Relaxed structures from a DFT study of Pd on W's site at the 1/2⟨111⟩ 71° mixed dislocation in W (Im-3m)

They can include metastable forms and reference structures, such as a clean host or a free molecule. Learned potentials proposed many of the starting structures, and made any amorphous part.

The defect in the dipole's cell (PdW608), relaxed in PBEsol with the first 420 atoms held:
609
Lattice="37.532 0 -0.4553 1.2473 31.2353 0.4388 0 0 8.1959" pbc="T T T"
W 36.922 8.81 -0.157
W 33.022 10.916 -0.154
W 36.726 13.341 -0.213
W 33.29 2.059 -0.055
W 29.279 4.149 -0.1
W 21.42 4.219 -0.142
W 37.208 4.397 -0.07
W 25.363 6.362 -0.116
W 33.159 6.452 -0.11
W 17.566 6.561 -0.118
W 29.231 8.595 -0.12
W 21.526 8.669 -0.101
W 25.385 10.83 -0.106
W 17.797 11.057 -0.054
W 29.192 13.066 -0.135
W 21.614 13.177 -0.065
W 37.399 0.061 0.01
W 13.908 8.953 -0.039
W 6.756 9.249 0.12
W 10.371 11.446 0.058
W 6.653 13.708 0.131
W 2.994 11.273 0.212
W 3.523 6.744 0.343
W 3.838 2.419 0.469
W 7.911 0.322 0.568
W 7.907 4.784 0.565
W 15.943 0.062 0.672
W 11.978 2.424 0.666
W 35.546 11.012 0.735
W 35.432 15.554 0.689
W 24.043 4.155 0.781
W 31.907 4.207 0.823
W 16.131 4.413 0.751
W 27.957 6.356 0.797
W 20.171 6.474 0.792
W 35.771 6.537 0.798
W 12.288 6.76 0.789
W 24.091 8.611 0.802
W 31.803 8.641 0.783
W 16.423 8.842 0.838
W 27.934 10.818 0.79
W 20.313 10.959 0.836
W 24.13 13.098 0.822
W 31.718 13.124 0.751
W 35.968 2.169 0.872
W 12.826 11.303 0.92
W 16.62 13.393 0.892
W 16.709 17.959 0.935
W 9.076 9.259 1.008
W 9.16 13.718 0.997
W 12.926 15.843 0.955
W 9.161 18.182 1.005
W 5.337 20.39 1.029
W 12.977 20.359 0.983
W 1.452 22.523 1.033
W 9.16 22.655 1.008
W 13.052 24.835 1.013
W 5.264 24.85 1.003
W 1.271 26.945 0.972
W 9.16 27.111 1.008
W 5.193 29.272 0.968
W 13.122 29.267 1.047
W 5.451 11.428 1.072
W 1.678 13.475 1.123
W 5.385 15.907 1.051
W 1.591 18.018 1.079
W 1.912 8.925 1.174
W 2.36 4.516 1.311
W 6.277 6.861 1.318
W 2.561 0.18 1.399
W 6.558 2.53 1.437
W 37.383 29.07 1.386
W 10.575 0.283 1.526
W 37.806 20.226 1.523
W 37.581 24.701 1.46
W 14.682 2.297 1.61
W 10.719 4.663 1.593
W 34.229 13.221 1.635
W 37.92 15.684 1.569
W 26.66 4.128 1.707
W 18.784 4.309 1.671
W 34.549 4.293 1.742
W 22.768 6.404 1.702
W 30.556 6.389 1.712
W 14.949 6.658 1.708
W 26.66 8.584 1.707
W 18.968 8.748 1.732
W 34.368 8.715 1.682
W 30.483 10.849 1.685
W 22.843 10.88 1.731
W 26.659 13.057 1.709
W 11.452 9.096 1.848
W 15.3 11.17 1.795
W 19.111 13.28 1.779
W 15.421 15.735 1.838
W 7.911 11.514 1.931
W 11.654 13.638 1.864
W 7.902 15.95 1.929
W 11.69 18.141 1.892
W 15.507 20.279 1.878
W 7.886 20.421 1.924
W 4.017 22.598 1.932
W 11.729 22.629 1.912
W 7.863 24.883 1.917
W 3.912 27.032 1.891
W 11.777 27.084 1.933
W 7.839 29.327 1.903
W 4.376 9.074 2.019
W 4.16 13.613 1.998
W 4.102 18.114 1.963
W 15.78 29.173 1.978
W 0.517 11.131 2.072
W 0.861 6.637 2.158
W 35.952 31.177 2.249
W 5.245 0.282 2.342
W 1.129 2.289 2.257
W 5.096 4.655 2.27
W 9.261 2.533 2.429
W 13.256 0.18 2.469
W 17.369 2.176 2.541
W 9.531 6.867 2.54
W 36.726 13.341 2.519
W 32.94 15.429 2.542
W 36.627 17.897 2.471
W 29.279 4.149 2.632
W 21.42 4.219 2.59
W 13.451 4.529 2.555
W 25.363 6.362 2.616
W 33.159 6.452 2.622
W 17.566 6.561 2.614
W 29.231 8.595 2.612
W 21.526 8.669 2.631
W 36.922 8.81 2.575
W 25.385 10.83 2.626
W 33.022 10.916 2.578
W 29.192 13.066 2.597
W 37.399 0.061 2.742
W 33.29 2.059 2.677
W 37.208 4.397 2.662
W 13.908 8.953 2.693
W 17.797 11.057 2.678
W 21.614 13.177 2.667
W 14.137 13.515 2.74
W 17.91 15.619 2.723
W 10.371 11.446 2.79
W 10.42 15.925 2.807
W 14.206 18.062 2.78
W 6.628 18.173 2.849
W 10.435 20.409 2.82
W 6.588 22.644 2.835
W 14.294 22.57 2.815
W 2.66 24.786 2.824
W 10.456 24.877 2.831
W 6.541 27.09 2.815
W 2.529 29.18 2.769
W 10.478 29.326 2.844
W 6.756 9.249 2.852
W 2.994 11.273 2.944
W 6.653 13.708 2.863
W 2.88 15.809 2.904
W 2.798 20.323 2.869
W 14.401 27.02 2.856
W 3.523 6.744 3.075
W 3.838 2.419 3.201
W 7.911 0.322 3.3
W 7.907 4.784 3.297
W 15.943 0.062 3.404
W 11.978 2.424 3.398
W 35.432 15.554 3.421
W 24.043 4.155 3.513
W 16.131 4.413 3.483
W 27.957 6.356 3.529
W 20.171 6.474 3.524
W 35.771 6.537 3.53
W 12.288 6.76 3.521
W 24.091 8.611 3.534
W 31.803 8.641 3.515
W 27.934 10.818 3.522
W 35.546 11.012 3.467
W 31.718 13.124 3.483
W 35.968 2.169 3.604
W 31.907 4.207 3.555
W 16.423 8.842 3.57
W 20.313 10.959 3.568
W 24.13 13.098 3.554
W 16.62 13.393 3.624
W 9.076 9.259 3.741
W 12.826 11.303 3.652
W 9.16 13.718 3.729
W 12.926 15.843 3.687
W 16.709 17.959 3.667
W 9.161 18.182 3.737
W 12.977 20.359 3.715
W 9.16 22.655 3.74
W 13.052 24.835 3.745
W 5.264 24.85 3.735
W 1.271 26.945 3.704
W 9.16 27.111 3.74
W 5.193 29.272 3.7
W 5.451 11.428 3.804
W 5.385 15.907 3.783
W 1.591 18.018 3.811
W 5.337 20.39 3.761
W 1.452 22.523 3.765
W 13.122 29.267 3.779
W 1.912 8.925 3.906
W 1.678 13.475 3.855
W 2.36 4.516 4.043
W 6.277 6.861 4.05
W 2.561 0.18 4.131
W 37.383 29.07 4.118
W 6.558 2.53 4.169
W 37.581 24.701 4.192
W 10.576 0.283 4.258
W 14.682 2.297 4.342
W 10.719 4.663 4.325
W 37.92 15.684 4.301
W 37.806 20.226 4.255
W 26.66 4.128 4.439
W 18.784 4.309 4.403
W 22.768 6.404 4.434
W 30.556 6.389 4.444
W 14.949 6.658 4.44
W 26.66 8.584 4.439
W 34.368 8.715 4.414
W 30.483 10.849 4.417
W 26.659 13.057 4.441
W 34.229 13.221 4.367
W 34.549 4.293 4.474
W 18.968 8.748 4.464
W 22.843 10.88 4.463
W 15.3 11.17 4.526
W 19.111 13.28 4.511
W 11.452 9.096 4.58
W 11.655 13.638 4.596
W 15.421 15.735 4.57
W 11.69 18.141 4.624
W 15.507 20.279 4.61
W 11.729 22.629 4.644
W 7.863 24.883 4.649
W 3.912 27.032 4.623
W 7.839 29.327 4.635
W 7.911 11.514 4.663
W 4.16 13.613 4.73
W 7.902 15.95 4.661
W 4.102 18.114 4.695
W 7.886 20.421 4.656
W 4.017 22.598 4.664
W 11.777 27.084 4.665
W 15.78 29.173 4.71
W 4.376 9.074 4.751
W 0.517 11.131 4.804
W 0.861 6.637 4.89
W 1.129 2.289 4.989
W 5.096 4.655 5.002
W 35.952 31.177 4.981
W 5.245 0.282 5.074
W 13.256 0.18 5.201
W 9.261 2.533 5.161
W 36.627 17.897 5.203
W 17.369 2.176 5.273
W 21.42 4.219 5.322
W 13.451 4.529 5.287
W 25.363 6.362 5.348
W 17.566 6.561 5.346
W 9.53 6.866 5.272
W 29.231 8.595 5.344
W 36.922 8.81 5.307
W 33.022 10.916 5.31
W 29.192 13.066 5.329
W 36.726 13.341 5.251
W 32.94 15.429 5.274
W 33.29 2.059 5.409
W 29.279 4.149 5.364
W 37.207 4.397 5.394
W 33.159 6.452 5.354
W 21.526 8.669 5.363
W 13.908 8.953 5.425
W 25.385 10.83 5.358
W 17.797 11.057 5.41
W 21.614 13.177 5.399
W 37.399 0.061 5.474
W 10.371 11.446 5.522
W 14.137 13.515 5.472
W 17.91 15.619 5.455
W 10.42 15.925 5.539
W 14.206 18.062 5.511
W 14.294 22.57 5.547
W 6.541 27.09 5.547
W 2.529 29.18 5.501
W 6.756 9.249 5.584
W 6.653 13.708 5.595
W 2.88 15.809 5.636
W 6.628 18.173 5.581
W 2.798 20.323 5.601
W 10.435 20.409 5.552
W 6.588 22.644 5.567
W 2.66 24.786 5.556
W 10.456 24.877 5.563
W 14.401 27.02 5.588
W 10.478 29.326 5.576
W 2.994 11.273 5.676
W 3.523 6.744 5.807
W 3.838 2.419 5.933
W 7.911 0.322 6.032
W 7.907 4.784 6.029
W 15.943 0.062 6.136
W 11.978 2.424 6.13
W 24.043 4.155 6.245
W 16.131 4.413 6.215
W 31.803 8.641 6.246
W 35.546 11.012 6.199
W 31.718 13.124 6.215
W 35.432 15.554 6.153
W 35.968 2.169 6.336
W 31.907 4.207 6.287
W 27.957 6.356 6.261
W 20.171 6.474 6.256
W 35.771 6.537 6.262
W 12.288 6.76 6.253
W 24.091 8.611 6.266
W 16.423 8.842 6.302
W 27.934 10.818 6.254
W 20.313 10.959 6.3
W 24.13 13.098 6.286
W 12.826 11.303 6.384
W 16.62 13.393 6.356
W 12.926 15.843 6.419
W 16.709 17.959 6.399
W 12.977 20.359 6.447
W 1.271 26.945 6.436
W 5.193 29.272 6.432
W 9.076 9.26 6.472
W 5.451 11.428 6.536
W 9.16 13.718 6.46
W 5.385 15.907 6.515
W 1.591 18.018 6.543
W 9.161 18.182 6.469
W 5.337 20.39 6.493
W 1.452 22.523 6.497
W 9.16 22.655 6.472
W 13.052 24.835 6.477
W 5.264 24.85 6.467
W 9.16 27.111 6.472
W 13.122 29.267 6.511
W 1.912 8.925 6.638
W 1.678 13.475 6.587
W 2.36 4.516 6.775
W 6.277 6.861 6.782
W 2.561 0.18 6.863
W 6.558 2.53 6.901
W 37.581 24.701 6.924
W 37.383 29.07 6.85
W 10.575 0.283 6.99
W 37.92 15.684 7.033
W 37.806 20.226 6.987
W 14.682 2.297 7.074
W 18.784 4.309 7.135
W 10.719 4.663 7.057
W 34.368 8.715 7.146
W 30.483 10.849 7.149
W 34.229 13.221 7.099
W 26.66 4.128 7.171
W 34.549 4.293 7.206
W 22.768 6.404 7.166
W 30.556 6.389 7.176
W 14.949 6.658 7.172
W 26.66 8.584 7.171
W 18.968 8.748 7.196
W 22.843 10.88 7.195
W 26.659 13.057 7.173
W 19.111 13.28 7.243
W 11.452 9.096 7.312
W 15.3 11.17 7.259
W 11.654 13.638 7.328
W 15.421 15.735 7.302
W 15.507 20.279 7.342
W 7.911 11.514 7.395
W 7.902 15.95 7.393
W 4.102 18.114 7.427
W 11.69 18.141 7.356
W 7.886 20.421 7.388
W 4.017 22.598 7.396
W 11.729 22.629 7.376
W 7.863 24.883 7.381
W 3.912 27.032 7.355
W 11.777 27.084 7.397
W 15.78 29.173 7.442
W 7.839 29.327 7.367
W 4.376 9.074 7.483
W 0.517 11.131 7.536
W 4.16 13.613 7.462
W 0.861 6.637 7.622
W 1.129 2.289 7.721
W 5.096 4.655 7.734
W 35.952 31.177 7.713
W 5.245 0.282 7.806
W 13.256 0.18 7.933
W 9.261 2.532 7.893
W 36.627 17.897 7.935
W 17.369 2.176 8.005
W 13.451 4.529 8.019
W 9.531 6.866 8.004
W 32.94 15.429 8.006
W 14.137 13.515 8.204
W 17.91 15.619 8.187
W 14.206 18.062 8.244
W 2.529 29.18 8.234
W 10.42 15.925 8.271
W 6.628 18.173 8.313
W 2.798 20.323 8.333
W 10.435 20.409 8.284
W 6.588 22.644 8.299
W 14.294 22.57 8.279
W 2.66 24.786 8.288
W 10.456 24.877 8.295
W 14.401 27.02 8.32
W 6.541 27.09 8.279
W 10.478 29.326 8.308
W 2.88 15.809 8.368
W 25.341 1.91 -0.128
W 22.38 26.693 0.163
W 22.573 31.048 0.248
Pd 26.995 24.314 0.281
W 26.569 28.685 0.29
W 30.751 26.594 0.449
W 30.579 30.963 0.374
W 34.697 28.953 0.458
W 35.301 20.107 0.641
W 34.968 24.601 0.556
W 20.044 2.06 0.736
W 31.657 17.632 0.715
W 31.429 22.172 0.683
W 27.979 1.912 0.812
W 27.919 15.292 0.783
W 24.164 17.598 0.846
W 27.896 19.745 0.781
W 20.399 15.501 0.875
W 20.513 20.063 0.919
W 24.349 22.147 0.858
W 16.848 22.491 0.981
W 20.861 24.574 1.012
W 17.038 26.931 1.044
W 25.137 26.501 1.125
W 21.148 28.933 1.106
W 25.251 30.941 1.191
W 29.279 28.714 1.286
W 33.263 31.063 1.316
W 29.639 24.371 1.43
W 33.473 26.729 1.405
W 33.905 22.313 1.535
W 34.139 17.765 1.59
W 30.358 19.826 1.637
W 22.701 1.966 1.667
W 30.628 1.97 1.748
W 30.435 15.335 1.662
W 26.659 17.526 1.713
W 26.722 21.996 1.709
W 22.895 15.394 1.757
W 19.198 17.843 1.821
W 22.989 19.936 1.79
W 19.388 22.393 1.875
W 23.499 24.461 1.929
W 15.649 24.766 1.923
W 19.691 26.824 1.966
W 23.86 28.788 2.049
W 19.882 31.174 2.043
W 27.911 30.911 2.149
W 27.945 26.449 2.156
W 31.992 28.829 2.249
W 36.149 26.842 2.33
W 36.43 22.427 2.415
W 32.332 24.497 2.377
W 32.819 19.971 2.498
W 25.342 1.909 2.604
W 25.402 15.315 2.637
W 29.164 17.538 2.579
W 29.047 22.004 2.596
W 21.68 17.717 2.703
W 25.438 19.788 2.652
W 18.019 20.18 2.767
W 21.892 22.274 2.756
W 18.25 24.678 2.832
W 26.206 24.362 2.907
W 22.373 26.696 2.898
W 18.456 29.061 2.907
W 26.573 28.687 3.02
W 22.574 31.046 2.979
W 30.579 30.962 3.106
W 30.748 26.594 3.183
W 34.697 28.954 3.19
W 34.966 24.601 3.289
W 31.656 17.633 3.446
W 35.301 20.107 3.373
W 31.435 22.175 3.418
W 27.979 1.912 3.543
W 20.044 2.06 3.469
W 27.918 15.293 3.516
W 27.898 19.736 3.511
W 20.399 15.501 3.607
W 24.162 17.597 3.577
W 20.512 20.062 3.648
W 24.345 22.136 3.589
W 16.849 22.491 3.714
W 20.865 24.576 3.742
W 17.038 26.931 3.776
W 21.146 28.936 3.839
W 25.102 26.555 3.867
W 25.247 30.947 3.921
W 29.269 28.706 4.011
W 33.263 31.063 4.048
W 29.592 24.381 4.148
W 33.474 26.729 4.139
W 34.139 17.766 4.322
W 33.906 22.313 4.269
W 22.701 1.966 4.399
W 30.434 15.336 4.395
W 26.66 17.525 4.446
W 30.359 19.824 4.371
W 26.718 21.978 4.427
W 30.627 1.97 4.479
W 22.894 15.393 4.489
W 22.982 19.922 4.52
W 19.198 17.842 4.553
W 19.384 22.395 4.607
W 23.516 24.466 4.672
W 15.649 24.766 4.655
W 19.691 26.822 4.698
W 23.857 28.791 4.788
W 19.883 31.173 4.775
W 27.92 26.441 4.881
W 27.912 30.912 4.881
W 31.994 28.831 4.979
W 36.43 22.427 5.147
W 32.315 24.497 5.107
W 36.149 26.842 5.062
W 32.82 19.97 5.231
W 25.342 1.908 5.336
W 29.162 17.54 5.312
W 29.044 22.011 5.326
W 25.401 15.315 5.37
W 21.68 17.716 5.435
W 25.438 19.791 5.382
W 18.019 20.18 5.5
W 21.89 22.272 5.48
W 26.282 24.332 5.65
W 18.25 24.678 5.565
W 22.377 26.7 5.631
W 18.456 29.061 5.639
W 26.562 28.703 5.746
W 22.573 31.048 5.712
W 30.581 30.965 5.835
W 30.755 26.598 5.91
W 34.697 28.954 5.922
W 34.966 24.602 6.02
W 35.301 20.108 6.105
W 20.044 2.062 6.201
W 27.919 15.292 6.248
W 31.656 17.633 6.178
W 27.898 19.744 6.25
W 31.431 22.177 6.153
W 27.98 1.914 6.275
W 20.399 15.501 6.339
W 24.164 17.597 6.311
W 24.324 22.116 6.315
W 20.51 20.06 6.381
W 16.848 22.491 6.446
W 20.874 24.576 6.476
W 17.037 26.931 6.508
W 25.136 26.525 6.618
W 21.148 28.934 6.571
W 29.282 28.725 6.739
W 25.249 30.945 6.655
W 33.264 31.064 6.78
W 29.586 24.401 6.865
W 33.473 26.727 6.87
W 33.905 22.314 7.001
W 22.701 1.966 7.132
W 30.434 15.337 7.126
W 34.139 17.765 7.054
W 30.359 19.824 7.101
W 30.627 1.969 7.212
W 22.894 15.392 7.221
W 26.658 17.529 7.179
W 26.672 22.013 7.158
W 19.198 17.841 7.285
W 22.98 19.919 7.254
W 19.39 22.393 7.34
W 23.53 24.456 7.393
W 15.649 24.766 7.387
W 19.695 26.823 7.43
W 23.859 28.792 7.519
W 19.883 31.173 7.508
W 27.985 26.546 7.583
W 27.911 30.915 7.615
W 31.994 28.83 7.712
W 32.318 24.497 7.838
W 36.149 26.842 7.794
W 36.43 22.427 7.879
W 29.163 17.54 8.044
W 32.819 19.971 7.963
W 25.402 15.315 8.101
W 25.439 19.801 8.113
W 29.026 22.02 8.052
W 21.681 17.717 8.169
W 18.02 20.18 8.232
W 21.896 22.273 8.216
W 18.252 24.678 8.294
W 18.456 29.061 8.371
